Relaxed structures from a DFT study of the reaction O-H* + Si(OMe)4 → O-Si(OMe)3* + MeOH (first ligand exchange) on amorphous SiO2 with 4.1 OH per nm²

They can include metastable forms and reference structures, such as a clean host or a free molecule. Learned potentials proposed many of the starting structures, and made any amorphous part.

A molecule (C4H12O4Si), relaxed in r2SCAN+rVV10:
21
C4H12O4Si
Si 0.001 0 -0.001
C -1.337 -1.827 1.426
O -0.48 -0.693 1.386
H -1.477 -2.105 2.47
H -2.307 -1.596 0.982
H -0.896 -2.673 0.892
C -1.278 0.673 -2.254
O -1.328 0.229 -0.904
H -2.301 0.764 -2.616
H -0.789 1.649 -2.329
H -0.737 -0.042 -2.878
C 2.36 -1.173 -0.47
O 1.025 -0.902 -0.879
H 2.818 -1.813 -1.222
H 2.379 -1.69 0.494
H 2.936 -0.248 -0.386
C 0.254 2.326 1.298
O 0.784 1.365 0.394
H -0.703 2.717 0.94
H 0.11 1.89 2.289
H 0.965 3.149 1.368

A slab (C4H24O64Si30), relaxed in r2SCAN+rVV10 with the first 34 atoms held:
122
Lattice="12.0481 0 0 -0.1842 12.0409 0 0 0 27.5" pbc="T T F"
H 6.495 8.504 6
H 1.397 2.37 6.221
H 5.891 4.253 6.189
H 11.44 11.547 6.235
O 0.269 11.591 6.618
O 0.771 2.226 6.933
O 8.161 3.645 7.092
H 10.633 4.226 7.212
Si 6.606 3.958 7.436
Si 6.571 8.685 7.449
Si 0.771 0.764 7.654
O 7.192 10.182 7.743
H 2.94 4.14 7.884
Si 9.444 3.98 8.027
O 5.941 2.668 8.148
O 7.549 7.546 8.092
O 5.076 8.57 8.086
O 2.237 0.405 8.21
O 6.488 5.182 8.481
O 9.145 0.083 8.704
O 11.695 0.874 8.784
O 9.067 5.368 8.81
O 3.884 10.753 8.875
O 9.703 2.679 8.951
Si 7.654 6.183 8.968
Si 7.948 10.878 9
Si 3.326 0.06 9.347
Si 10.2 1.178 9.301
Si 4.285 9.267 9.312
O 8.806 9.659 9.647
O 2.968 8.441 9.835
O 6.863 11.426 10.101
O 5.329 9.28 10.562
O 2.308 11.819 10.685
Si 3.008 4.288 9.328
O 2.986 5.883 9.471
O 4.469 1.166 9.661
Si 5.363 2.517 9.668
O 4.381 3.75 9.989
O 1.802 3.557 10.13
O 7.316 6.418 10.535
Si 2.838 7.022 10.574
O 6.524 2.623 10.81
O 10.345 1.092 10.902
Si 9.195 9.473 11.218
O 1.392 6.813 11.281
O 11.723 3.271 11.537
O 10.675 10.002 11.517
Si 1.29 3.306 11.649
O 4.129 7.023 11.573
O 8.997 7.958 11.711
Si 7.107 11.49 11.705
O 9.037 3.179 11.78
Si 10.447 2.36 11.916
Si 4.959 8.394 11.904
O 7.962 0.861 12.039
Si 7.605 2.433 12.008
Si 7.654 7.079 11.964
Si 2.008 0.282 12.141
O 8.171 10.356 12.104
O 1.947 1.917 12.219
O 0.336 11.784 12.383
O 6.402 7.989 12.492
O 1.693 4.583 12.591
Si 1.172 6.124 12.741
O 5.864 11.327 12.73
O 3.965 9.255 12.837
Si 11.416 10.584 12.83
O 7.936 6.039 13.162
O 2.769 11.628 13.272
O 10.725 1.834 13.406
O 11.717 6.14 13.356
O 0.223 9.325 13.38
O 7.109 2.755 13.516
O 1.968 7.174 13.709
Si 3.373 10.271 13.945
O 10.369 11.247 13.898
H 3.811 2.854 13.98
H 4.129 4.603 13.978
Si 1.171 8.448 14.367
Si 5.959 11.276 14.379
Si 10.311 0.724 14.508
C 3.918 3.741 14.609
H 8.035 10.443 14.567
Si 8.259 6.439 14.719
O 9.709 7.189 14.728
O 8.744 0.963 14.825
Si 7.375 1.857 14.875
Si 11.2 6.596 14.853
O 2.29 9.493 14.878
O 7.137 10.268 14.872
O 4.578 10.666 14.931
O 6.217 0.73 14.959
H 7.027 8.288 15.147
H 4.75 3.592 15.303
O 2.699 4.003 15.315
O 7.117 7.353 15.38
O 0.16 7.753 15.43
O 8.403 5.08 15.606
O 11.143 0.927 15.864
H 0.04 1.181 15.86
H 9.328 4.924 15.88
O 11.094 5.331 15.85
H 7.578 3.708 16.044
H 3.42 0.38 16.245
O 1.718 1.589 16.164
O 7.248 2.792 16.166
H 11.874 4.835 16.198
H 1.662 11.588 16.218
C 2.395 0.4 16.613
Si 2.205 3.102 16.556
O 0.871 3.91 17.07
H 4.132 4.833 17.548
H 2.402 0.355 17.702
O 3.323 2.906 17.704
H 11.615 2.509 17.899
H 5.27 3.523 17.936
C 4.263 3.904 18.109
C 0.116 3.407 18.186
H 11.462 4.184 18.481
H 0.782 3.187 19.023
H 4.125 4.108 19.171

A slab (C4H24O64Si30), relaxed in r2SCAN+rVV10 with the first 34 atoms held:
122
Lattice="12.0481 0 0 -0.1842 12.0409 0 0 0 27.5" pbc="T T F"
H 6.495 8.504 6
H 1.397 2.37 6.221
H 5.891 4.253 6.189
H 11.44 11.547 6.235
O 0.269 11.591 6.618
O 0.771 2.226 6.933
O 8.161 3.645 7.092
H 10.633 4.226 7.212
Si 6.606 3.958 7.436
Si 6.571 8.685 7.449
Si 0.771 0.764 7.654
O 7.192 10.182 7.743
H 2.94 4.14 7.884
Si 9.444 3.98 8.027
O 5.941 2.668 8.148
O 7.549 7.546 8.092
O 5.076 8.57 8.086
O 2.237 0.405 8.21
O 6.488 5.182 8.481
O 9.145 0.083 8.704
O 11.695 0.874 8.784
O 9.067 5.368 8.81
O 3.884 10.753 8.875
O 9.703 2.679 8.951
Si 7.654 6.183 8.968
Si 7.948 10.878 9
Si 3.326 0.06 9.347
Si 10.2 1.178 9.301
Si 4.285 9.267 9.312
O 8.806 9.659 9.647
O 2.968 8.441 9.835
O 6.863 11.426 10.101
O 5.329 9.28 10.562
O 2.308 11.819 10.685
Si 3.015 4.3 9.33
O 3.024 5.896 9.464
O 4.473 1.162 9.661
Si 5.367 2.513 9.671
O 4.38 3.742 9.992
O 1.797 3.617 10.152
O 7.317 6.419 10.535
Si 2.85 7.023 10.575
O 6.524 2.618 10.819
O 10.351 1.096 10.902
Si 9.202 9.466 11.21
O 1.403 6.798 11.276
O 11.718 3.287 11.543
O 10.692 9.988 11.467
O 4.129 7.034 11.588
Si 1.284 3.325 11.664
O 9.004 7.953 11.713
Si 7.115 11.484 11.705
O 9.041 3.175 11.788
Si 10.454 2.359 11.922
Si 4.963 8.405 11.913
O 7.975 0.853 12.035
Si 7.612 2.424 12.014
Si 7.657 7.078 11.964
Si 2.007 0.297 12.135
O 8.179 10.347 12.099
O 1.949 1.929 12.188
O 0.33 11.802 12.362
O 6.407 7.99 12.495
O 1.669 4.59 12.642
Si 1.161 6.141 12.744
O 5.878 11.325 12.737
Si 11.426 10.581 12.779
O 3.977 9.272 12.851
O 7.942 6.033 13.16
O 11.699 6.191 13.345
O 0.261 9.334 13.311
O 2.773 11.646 13.262
O 10.746 1.824 13.407
O 7.129 2.733 13.53
O 1.962 7.185 13.718
H 3.795 3.925 13.829
O 10.334 11.203 13.82
H 4.232 2.201 13.862
Si 3.377 10.3 13.949
Si 1.177 8.487 14.343
Si 5.976 11.256 14.387
Si 10.351 0.668 14.472
C 3.916 3.048 14.467
H 8.024 10.356 14.517
Si 8.263 6.412 14.72
O 9.693 7.196 14.747
O 8.798 0.954 14.829
Si 11.201 6.652 14.846
Si 7.425 1.833 14.883
O 2.292 9.518 14.875
O 7.133 10.215 14.861
O 4.577 10.691 14.941
O 6.278 0.698 14.984
O 2.666 2.709 15.079
H 4.687 3.248 15.217
H 7.001 8.227 15.17
O 7.102 7.29 15.397
O 0.141 7.832 15.407
O 8.451 5.041 15.582
O 11.293 0.689 15.762
H 9.36 4.91 15.903
O 11.206 5.397 15.877
H 3.331 6.189 15.904
H 11.901 1.421 15.988
H 7.603 3.676 16.07
O 7.289 2.756 16.183
H 0.053 5.131 16.178
Si 2.208 3.317 16.498
O 1.795 4.903 16.477
O 0.814 2.529 16.835
C 2.704 5.98 16.771
H 2.105 6.859 17.003
H 4.775 1.782 17.058
H 3.328 5.721 17.625
O 3.329 3.164 17.653
H 3.384 1.093 17.932
C 4.06 1.95 17.864
C 0.147 2.725 18.09
H 11.724 3.71 18.123
H 11.43 1.956 18.174
H 4.603 2.053 18.802
H 0.852 2.632 18.918

A slab (C4H24O64Si30), relaxed in r2SCAN+rVV10 with the first 34 atoms held:
122
Lattice="12.0481 0 0 -0.1842 12.0409 0 0 0 27.5" pbc="T T F"
H 6.495 8.504 6
H 1.397 2.37 6.221
H 5.891 4.253 6.189
H 11.44 11.547 6.235
O 0.269 11.591 6.618
O 0.771 2.226 6.933
O 8.161 3.645 7.092
H 10.633 4.226 7.212
Si 6.606 3.958 7.436
Si 6.571 8.685 7.449
Si 0.771 0.764 7.654
O 7.192 10.182 7.743
H 2.94 4.14 7.884
Si 9.444 3.98 8.027
O 5.941 2.668 8.148
O 7.549 7.546 8.092
O 5.076 8.57 8.086
O 2.237 0.405 8.21
O 6.488 5.182 8.481
O 9.145 0.083 8.704
O 11.695 0.874 8.784
O 9.067 5.368 8.81
O 3.884 10.753 8.875
O 9.703 2.679 8.951
Si 7.654 6.183 8.968
Si 7.948 10.878 9
Si 3.326 0.06 9.347
Si 10.2 1.178 9.301
Si 4.285 9.267 9.312
O 8.806 9.659 9.647
O 2.968 8.441 9.835
O 6.863 11.426 10.101
O 5.329 9.28 10.562
O 2.308 11.819 10.685
Si 3.015 4.296 9.328
O 3.012 5.892 9.457
O 4.469 1.165 9.66
Si 5.365 2.515 9.67
O 4.382 3.748 9.989
O 1.804 3.598 10.151
O 7.321 6.419 10.536
Si 2.849 7.02 10.569
O 6.517 2.622 10.821
O 10.344 1.093 10.902
Si 9.194 9.476 11.218
O 1.402 6.797 11.27
O 11.719 3.274 11.525
O 10.672 10.019 11.51
O 4.133 7.023 11.576
Si 1.283 3.315 11.66
O 9.005 7.959 11.713
Si 7.105 11.489 11.707
O 9.031 3.185 11.76
Si 10.44 2.368 11.906
Si 4.966 8.394 11.906
O 7.964 0.859 12.035
Si 7.607 2.431 12.013
Si 7.662 7.079 11.965
Si 2.01 0.293 12.136
O 8.168 10.353 12.105
O 1.956 1.929 12.213
O 0.331 11.811 12.375
O 6.408 7.987 12.492
O 1.655 4.583 12.637
Si 1.151 6.135 12.733
O 5.863 11.325 12.733
O 3.972 9.249 12.846
Si 11.419 10.604 12.818
O 7.941 6.036 13.162
O 11.688 6.187 13.324
O 0.242 9.345 13.344
O 2.77 11.621 13.253
O 10.71 1.854 13.4
O 7.143 2.75 13.531
H 3.987 3.505 13.66
O 1.951 7.176 13.713
Si 3.374 10.275 13.942
O 10.381 11.253 13.9
H 5.314 4.407 14.417
H 3.68 5.104 14.377
Si 1.163 8.47 14.352
Si 5.957 11.276 14.384
Si 10.324 0.734 14.501
C 4.251 4.179 14.478
H 8.027 10.448 14.613
Si 8.25 6.425 14.725
O 8.754 0.933 14.825
Si 11.191 6.615 14.836
O 9.692 7.186 14.752
Si 7.394 1.845 14.889
O 2.287 9.5 14.876
O 7.12 10.251 14.876
O 4.568 10.68 14.934
O 6.228 0.726 14.962
H 7.009 8.265 15.154
O 7.095 7.326 15.379
O 0.133 7.791 15.407
H 1.657 0.071 15.614
O 8.407 5.062 15.602
O 4.012 3.559 15.734
O 11.213 0.939 15.821
H 11.977 1.54 15.821
O 11.165 5.332 15.824
H 3.293 0.721 15.876
O 1.714 2.098 15.944
H 9.321 4.901 15.898
H 7.581 3.686 16.084
H -0.028 4.915 16.075
C 2.248 0.78 16.189
O 7.293 2.757 16.194
Si 2.639 3.316 16.542
O 1.643 4.624 16.5
H 2.84 6.335 16.467
C 2.134 5.828 17.128
H 2.165 0.534 17.249
H 1.281 6.478 17.313
H 5.139 2.916 17.85
O 3.062 3 18.065
H 2.622 5.589 18.073
C 4.349 2.581 18.523
H 4.377 1.491 18.59
H 4.505 3 19.516

A slab (C4H24O64Si30), relaxed in r2SCAN+rVV10 with the first 34 atoms held:
122
Lattice="12.0481 0 0 -0.1842 12.0409 0 0 0 27.5" pbc="T T F"
H 6.495 8.504 6
H 1.397 2.37 6.221
H 5.891 4.253 6.189
H 11.44 11.547 6.236
O 0.269 11.59 6.618
O 0.771 2.226 6.933
O 8.161 3.645 7.092
H 10.634 4.226 7.212
Si 6.606 3.958 7.436
Si 6.571 8.685 7.449
Si 0.771 0.764 7.654
O 7.192 10.182 7.744
H 2.94 4.14 7.884
Si 9.444 3.98 8.027
O 5.941 2.668 8.148
O 7.549 7.546 8.092
O 5.076 8.57 8.086
O 2.237 0.405 8.21
O 6.488 5.182 8.481
O 9.145 0.083 8.704
O 11.695 0.874 8.784
O 9.067 5.368 8.81
O 3.884 10.753 8.875
O 9.703 2.679 8.951
Si 7.654 6.183 8.968
Si 7.948 10.878 9
Si 3.326 0.06 9.346
Si 10.2 1.178 9.301
Si 4.285 9.267 9.312
O 8.806 9.659 9.647
O 2.968 8.441 9.835
O 6.863 11.426 10.101
O 5.329 9.28 10.562
O 2.308 11.819 10.685
Si 3.015 4.3 9.33
O 3.024 5.896 9.464
O 4.473 1.162 9.66
Si 5.367 2.513 9.671
O 4.38 3.742 9.992
O 1.795 3.617 10.152
O 7.318 6.419 10.535
Si 2.85 7.023 10.575
O 6.523 2.617 10.821
O 10.352 1.097 10.902
Si 9.202 9.465 11.21
O 1.403 6.798 11.276
O 11.717 3.288 11.544
O 10.692 9.988 11.467
O 4.129 7.034 11.588
Si 1.283 3.325 11.664
O 9.004 7.952 11.713
Si 7.115 11.484 11.705
O 9.04 3.176 11.789
Si 10.454 2.36 11.922
Si 4.964 8.404 11.913
O 7.976 0.853 12.035
Si 7.611 2.423 12.016
Si 7.658 7.077 11.965
Si 2.006 0.296 12.135
O 8.178 10.346 12.099
O 1.948 1.929 12.187
O 0.331 11.8 12.363
O 6.407 7.988 12.495
O 1.67 4.59 12.643
Si 1.162 6.14 12.745
O 5.879 11.326 12.738
Si 11.425 10.58 12.779
O 3.979 9.271 12.851
O 7.944 6.032 13.159
O 11.701 6.189 13.346
O 0.259 9.332 13.312
O 2.773 11.646 13.261
O 10.744 1.823 13.407
O 7.129 2.73 13.533
O 1.963 7.185 13.717
H 3.799 3.877 13.79
O 10.333 11.202 13.819
H 4.242 2.156 13.88
Si 3.377 10.3 13.949
Si 1.177 8.486 14.344
Si 5.977 11.255 14.388
Si 10.352 0.667 14.473
C 3.915 3.02 14.456
H 8.022 10.349 14.511
Si 8.263 6.41 14.72
O 9.694 7.194 14.749
O 8.799 0.952 14.831
Si 11.202 6.651 14.847
Si 7.427 1.831 14.887
O 2.292 9.518 14.874
O 7.133 10.21 14.859
O 4.577 10.691 14.941
O 6.28 0.695 14.987
O 2.66 2.695 15.063
H 4.678 3.246 15.207
H 7 8.224 15.17
O 7.102 7.287 15.397
O 0.143 7.83 15.408
O 8.452 5.039 15.581
O 11.296 0.688 15.76
H 9.361 4.906 15.901
O 11.207 5.396 15.878
H 3.331 6.217 15.881
H 11.901 1.422 15.985
H 7.606 3.675 16.071
O 7.294 2.754 16.186
H 0.054 5.123 16.168
O 1.817 4.905 16.45
Si 2.207 3.315 16.479
O 0.798 2.552 16.815
C 2.728 5.975 16.757
H 4.557 1.61 16.929
H 2.133 6.843 17.036
O 3.328 3.149 17.633
H 3.376 5.69 17.585
C 4.054 1.932 17.842
H 11.301 2.118 18.08
C 0.133 2.759 18.069
H 3.383 1.139 18.183
H 11.872 3.801 18.173
H 4.804 2.124 18.607
H 0.79 2.491 18.898

A slab (C3H20O63Si30), relaxed in r2SCAN+rVV10 with the first 34 atoms held:
116
Lattice="12.0481 0 0 -0.1842 12.0409 0 0 0 27.5" pbc="T T F"
H 6.495 8.504 6
H 1.397 2.37 6.221
H 5.891 4.253 6.189
H 11.44 11.547 6.235
O 0.269 11.591 6.618
O 0.771 2.226 6.933
O 8.161 3.645 7.092
H 10.633 4.226 7.212
Si 6.606 3.958 7.436
Si 6.571 8.685 7.449
Si 0.771 0.764 7.654
O 7.192 10.182 7.743
H 2.94 4.14 7.884
Si 9.444 3.98 8.027
O 5.941 2.668 8.148
O 7.549 7.546 8.092
O 5.076 8.57 8.086
O 2.237 0.405 8.21
O 6.488 5.182 8.481
O 9.145 0.083 8.704
O 11.695 0.874 8.784
O 9.067 5.368 8.81
O 3.884 10.753 8.875
O 9.703 2.679 8.951
Si 7.654 6.183 8.968
Si 7.948 10.878 9
Si 3.326 0.06 9.347
Si 10.2 1.178 9.301
Si 4.285 9.267 9.312
O 8.806 9.659 9.647
O 2.968 8.441 9.835
O 6.863 11.426 10.101
O 5.329 9.28 10.562
O 2.308 11.819 10.685
Si 3.015 4.302 9.327
O 3.027 5.898 9.455
O 4.473 1.162 9.659
Si 5.364 2.514 9.669
O 4.379 3.744 9.989
O 1.795 3.62 10.149
O 7.322 6.418 10.536
Si 2.855 7.02 10.572
O 6.524 2.623 10.815
O 10.357 1.1 10.901
Si 9.198 9.474 11.215
O 1.413 6.774 11.281
O 10.686 9.996 11.497
O 11.733 3.285 11.556
O 4.135 7.033 11.582
Si 1.301 3.317 11.664
O 9.005 7.96 11.71
Si 7.111 11.495 11.705
O 9.042 3.19 11.758
Si 10.451 2.373 11.906
Si 4.966 8.402 11.911
O 7.975 0.866 12.031
Si 7.615 2.438 12.005
Si 7.66 7.083 11.964
Si 2.011 0.289 12.14
O 8.18 10.363 12.103
O 1.968 1.921 12.176
O 0.336 11.79 12.375
O 6.413 8.001 12.487
O 1.711 4.566 12.652
O 5.87 11.343 12.733
Si 1.191 6.114 12.753
Si 11.434 10.572 12.806
O 3.984 9.263 12.857
O 7.942 6.055 13.172
O 2.77 11.629 13.262
O 10.703 1.835 13.398
O 11.733 6.123 13.367
O 0.24 9.314 13.358
O 7.154 2.76 13.524
O 1.978 7.175 13.714
O 10.372 11.217 13.875
Si 3.374 10.285 13.952
H 3.22 2.722 14.38
Si 1.18 8.451 14.365
Si 5.953 11.301 14.385
Si 10.313 0.689 14.462
H 8.017 10.443 14.548
Si 8.251 6.484 14.725
O 9.719 7.206 14.73
O 8.764 0.928 14.833
Si 7.413 1.861 14.88
Si 11.203 6.596 14.852
O 2.289 9.502 14.88
O 7.124 10.279 14.872
O 4.564 10.711 14.942
O 6.238 0.752 14.963
O 1.511 1.878 15.128
H 7.04 8.364 15.122
C 2.848 2.357 15.335
O 7.126 7.428 15.36
O 0.163 7.756 15.425
O 8.364 5.141 15.64
H 3.492 1.549 15.686
O 11.241 0.858 15.766
H 9.287 4.99 15.923
O 11.066 5.347 15.869
H 7.587 3.727 16.047
H 2.866 3.175 16.06
H 11.675 4.602 16.051
O 7.361 2.782 16.18
Si 0.476 1.659 16.349
O 0.031 3.129 16.92
H 2.238 11.452 16.917
H 0.552 10.905 17.092
C 1.333 11.538 17.523
O 1.089 0.855 17.608
H 10.211 2.874 17.817
C 11.217 3.215 18.072
H 11.18 4.259 18.377
H 1.551 11.193 18.532
H 11.618 2.609 18.884

A slab (C3H20O63Si30), relaxed in r2SCAN+rVV10 with the first 34 atoms held:
116
Lattice="12.0481 0 0 -0.1842 12.0409 0 0 0 27.5" pbc="T T F"
H 6.495 8.504 6
H 1.397 2.37 6.221
H 5.891 4.253 6.189
H 11.44 11.547 6.235
O 0.269 11.591 6.618
O 0.771 2.226 6.933
O 8.161 3.645 7.092
H 10.633 4.226 7.212
Si 6.606 3.958 7.436
Si 6.571 8.685 7.449
Si 0.771 0.764 7.654
O 7.192 10.182 7.743
H 2.94 4.14 7.884
Si 9.444 3.98 8.027
O 5.941 2.668 8.148
O 7.549 7.546 8.092
O 5.076 8.57 8.086
O 2.237 0.405 8.21
O 6.488 5.182 8.481
O 9.145 0.083 8.704
O 11.695 0.874 8.784
O 9.067 5.368 8.81
O 3.884 10.753 8.875
O 9.703 2.679 8.951
Si 7.654 6.183 8.968
Si 7.948 10.878 9
Si 3.326 0.06 9.347
Si 10.2 1.178 9.301
Si 4.285 9.267 9.312
O 8.806 9.659 9.647
O 2.968 8.441 9.835
O 6.863 11.426 10.101
O 5.329 9.28 10.562
O 2.308 11.819 10.685
Si 3.015 4.29 9.327
O 3.009 5.887 9.45
O 4.469 1.165 9.659
Si 5.364 2.515 9.667
O 4.386 3.749 9.987
O 1.812 3.575 10.149
O 7.324 6.417 10.537
Si 2.852 7.016 10.562
O 6.523 2.618 10.809
O 10.348 1.098 10.901
Si 9.195 9.477 11.22
O 1.403 6.783 11.257
O 11.729 3.281 11.537
O 10.672 10.011 11.534
O 4.137 7.019 11.565
Si 1.298 3.302 11.663
O 9.002 7.962 11.713
Si 7.104 11.493 11.705
O 9.03 3.191 11.755
Si 10.442 2.38 11.896
Si 4.962 8.392 11.906
O 7.962 0.864 12.042
Si 7.604 2.437 12.006
Si 7.66 7.08 11.966
Si 2.014 0.272 12.148
O 8.172 10.362 12.106
O 1.945 1.909 12.227
O 0.34 11.774 12.396
O 6.407 7.989 12.489
O 1.703 4.569 12.626
Si 1.175 6.116 12.721
O 5.858 11.323 12.723
O 3.967 9.239 12.848
Si 11.417 10.582 12.85
O 7.95 6.047 13.169
O 11.712 6.12 13.319
O 2.78 11.605 13.258
O 10.694 1.854 13.389
O 0.192 9.31 13.416
O 7.123 2.765 13.517
O 1.959 7.168 13.693
O 10.373 11.261 13.92
Si 3.366 10.257 13.955
Si 1.16 8.429 14.381
Si 5.948 11.275 14.374
Si 10.289 0.742 14.479
H 8.026 10.444 14.54
Si 8.257 6.444 14.73
O 8.738 0.973 14.838
Si 11.207 6.534 14.831
O 9.726 7.157 14.763
O 6.211 0.731 14.944
Si 7.361 1.866 14.876
O 2.283 9.471 14.883
O 7.134 10.273 14.864
O 4.574 10.658 14.934
H 2.712 3.162 15.014
H 7.043 8.318 15.135
O 7.13 7.383 15.375
O 0.169 7.68 15.431
H 1.992 4.707 15.517
O 8.366 5.086 15.624
O 0.731 3.082 15.654
C 2.056 3.642 15.741
H 11.716 4.435 15.668
O 11.185 1.002 15.788
O 11.125 5.217 15.775
H 9.288 4.902 15.881
O 1.728 0.63 16.108
H 7.52 3.709 16.07
O 7.239 2.778 16.179
Si 0.496 1.62 16.399
H 3.743 0.914 16.477
H 2.469 3.524 16.747
C 2.879 0.427 16.932
H 2.885 11.397 16.991
H 2.716 0.82 17.937
O 0.36 1.835 17.995
H 10.408 2.357 18.261
H 11.561 3.717 18.286
C 11.408 2.672 18.572
H 11.485 2.585 19.654

A slab (C3H20O63Si30), relaxed in r2SCAN+rVV10 with the first 34 atoms held:
116
Lattice="12.0481 0 0 -0.1842 12.0409 0 0 0 27.5" pbc="T T F"
H 6.495 8.504 6
H 1.397 2.37 6.221
H 5.891 4.253 6.189
H 11.44 11.547 6.235
O 0.269 11.591 6.618
O 0.771 2.226 6.933
O 8.161 3.645 7.092
H 10.633 4.226 7.212
Si 6.606 3.958 7.436
Si 6.571 8.685 7.449
Si 0.771 0.764 7.654
O 7.192 10.182 7.743
H 2.94 4.14 7.884
Si 9.444 3.98 8.027
O 5.941 2.668 8.148
O 7.549 7.546 8.092
O 5.076 8.57 8.086
O 2.237 0.405 8.21
O 6.488 5.182 8.481
O 9.145 0.083 8.704
O 11.695 0.874 8.784
O 9.067 5.368 8.81
O 3.884 10.753 8.875
O 9.703 2.679 8.951
Si 7.654 6.183 8.968
Si 7.948 10.878 9
Si 3.326 0.06 9.347
Si 10.2 1.178 9.301
Si 4.285 9.267 9.312
O 8.806 9.659 9.647
O 2.968 8.441 9.835
O 6.863 11.426 10.101
O 5.329 9.28 10.562
O 2.308 11.819 10.685
Si 3.016 4.302 9.328
O 3.029 5.899 9.454
O 4.473 1.162 9.659
Si 5.365 2.514 9.669
O 4.38 3.743 9.989
O 1.797 3.622 10.151
O 7.321 6.418 10.536
Si 2.855 7.02 10.572
O 6.525 2.622 10.814
O 10.356 1.1 10.901
Si 9.197 9.474 11.215
O 1.413 6.774 11.279
O 10.683 9.999 11.5
O 11.734 3.284 11.556
O 4.135 7.032 11.582
Si 1.303 3.317 11.666
O 9.004 7.96 11.71
Si 7.11 11.496 11.705
O 9.043 3.19 11.758
Si 10.452 2.373 11.906
Si 4.966 8.402 11.911
O 7.975 0.865 12.033
Si 7.616 2.438 12.005
Si 7.659 7.083 11.964
Si 2.01 0.289 12.139
O 8.177 10.362 12.104
O 1.97 1.92 12.177
O 0.334 11.792 12.375
O 6.413 8.001 12.487
O 1.708 4.567 12.655
O 5.868 11.344 12.732
Si 1.188 6.115 12.751
Si 11.432 10.575 12.809
O 3.983 9.262 12.857
O 7.941 6.055 13.171
O 2.769 11.627 13.261
O 10.704 1.838 13.399
O 11.73 6.126 13.365
O 0.239 9.318 13.36
O 7.153 2.76 13.523
O 1.975 7.176 13.713
O 10.373 11.222 13.879
Si 3.374 10.284 13.952
Si 1.178 8.452 14.365
Si 5.952 11.301 14.384
Si 10.313 0.695 14.466
H 3.437 2.104 14.45
H 8.015 10.438 14.532
Si 8.248 6.485 14.725
O 9.716 7.208 14.73
O 8.766 0.935 14.836
Si 11.2 6.598 14.85
Si 7.411 1.863 14.881
O 2.289 9.502 14.88
O 7.125 10.279 14.868
O 4.565 10.709 14.941
O 6.238 0.752 14.961
O 1.516 1.864 15.121
H 7.038 8.366 15.121
C 2.834 2.394 15.309
H 2.797 3.484 15.367
O 7.122 7.43 15.358
O 0.161 7.756 15.424
O 8.361 5.144 15.641
O 11.242 0.867 15.769
H 9.283 4.99 15.922
O 11.063 5.347 15.865
H 11.672 4.602 16.046
H 7.583 3.728 16.05
H 3.295 1.996 16.216
O 7.351 2.784 16.18
Si 0.482 1.664 16.346
O 0.05 3.139 16.914
H 2.276 11.485 16.926
H 0.594 10.915 17.061
C 1.358 11.551 17.515
O 1.096 0.863 17.606
H 10.326 2.782 17.962
C 11.305 3.242 18.113
H 11.177 4.299 18.332
H 1.56 11.198 18.525
H 11.818 2.753 18.94

A slab (C3H20O63Si30), relaxed in r2SCAN+rVV10 with the first 34 atoms held:
116
Lattice="12.0481 0 0 -0.1842 12.0409 0 0 0 27.5" pbc="T T F"
H 6.495 8.504 6
H 1.397 2.37 6.221
H 5.891 4.253 6.189
H 11.44 11.547 6.236
O 0.269 11.59 6.618
O 0.771 2.226 6.933
O 8.161 3.645 7.092
H 10.634 4.226 7.212
Si 6.606 3.958 7.436
Si 6.571 8.685 7.449
Si 0.771 0.764 7.654
O 7.192 10.182 7.744
H 2.94 4.14 7.884
Si 9.444 3.98 8.027
O 5.941 2.668 8.148
O 7.549 7.546 8.092
O 5.076 8.57 8.086
O 2.237 0.405 8.21
O 6.488 5.182 8.481
O 9.145 0.083 8.704
O 11.695 0.874 8.784
O 9.067 5.368 8.81
O 3.884 10.753 8.875
O 9.703 2.679 8.951
Si 7.654 6.183 8.968
Si 7.948 10.878 9
Si 3.326 0.06 9.346
Si 10.2 1.178 9.301
Si 4.285 9.267 9.312
O 8.806 9.659 9.647
O 2.968 8.441 9.835
O 6.863 11.426 10.101
O 5.329 9.28 10.562
O 2.308 11.819 10.685
Si 3.015 4.302 9.327
O 3.029 5.899 9.452
O 4.473 1.162 9.659
Si 5.364 2.514 9.669
O 4.378 3.742 9.99
O 1.795 3.622 10.148
O 7.323 6.418 10.536
Si 2.856 7.019 10.571
O 6.523 2.623 10.814
O 10.355 1.1 10.901
Si 9.197 9.475 11.215
O 1.414 6.772 11.278
O 10.683 10.001 11.502
O 11.732 3.285 11.555
O 4.137 7.03 11.58
Si 1.301 3.317 11.663
O 9.005 7.961 11.71
Si 7.11 11.495 11.705
O 9.041 3.19 11.758
Si 10.45 2.374 11.906
Si 4.967 8.401 11.911
O 7.971 0.866 12.033
Si 7.614 2.439 12.005
Si 7.661 7.083 11.964
Si 2.01 0.288 12.139
O 8.179 10.363 12.103
O 1.968 1.92 12.174
O 0.335 11.79 12.376
O 6.413 8 12.488
O 1.71 4.565 12.652
Si 1.191 6.113 12.75
O 5.867 11.339 12.732
Si 11.431 10.576 12.812
O 3.983 9.259 12.857
O 7.944 6.055 13.171
O 2.772 11.625 13.259
O 10.702 1.84 13.4
O 11.732 6.123 13.362
O 0.233 9.316 13.365
O 7.151 2.762 13.522
O 1.976 7.176 13.71
O 10.374 11.225 13.883
Si 3.373 10.282 13.951
H 3.288 2.505 14.344
Si 1.177 8.45 14.366
Si 5.951 11.298 14.383
Si 10.31 0.699 14.467
H 8.02 10.456 14.564
Si 8.252 6.481 14.725
O 9.721 7.199 14.735
O 8.76 0.935 14.833
Si 11.205 6.589 14.85
Si 7.405 1.863 14.879
O 2.287 9.501 14.88
O 7.124 10.28 14.873
O 4.564 10.706 14.941
O 6.234 0.751 14.958
O 1.53 1.802 15.124
H 7.044 8.363 15.121
C 2.872 2.271 15.322
O 7.128 7.428 15.36
O 0.165 7.749 15.426
O 8.361 5.137 15.639
O 11.229 0.878 15.776
H 3.482 1.5 15.796
H 2.883 3.173 15.939
H 9.282 4.978 15.921
O 11.074 5.333 15.859
H 11.692 4.594 16.029
H 7.574 3.725 16.053
O 7.34 2.781 16.181
Si 0.492 1.637 16.351
O 0.113 3.131 16.91
H 2.157 11.331 17.002
H 0.433 10.895 17.1
O 1.072 0.822 17.619
C 1.232 11.48 17.564
H 10.438 2.822 18.05
C 11.429 3.273 18.142
H 11.322 4.338 18.338
H 1.378 11.131 18.585
H 11.975 2.8 18.956
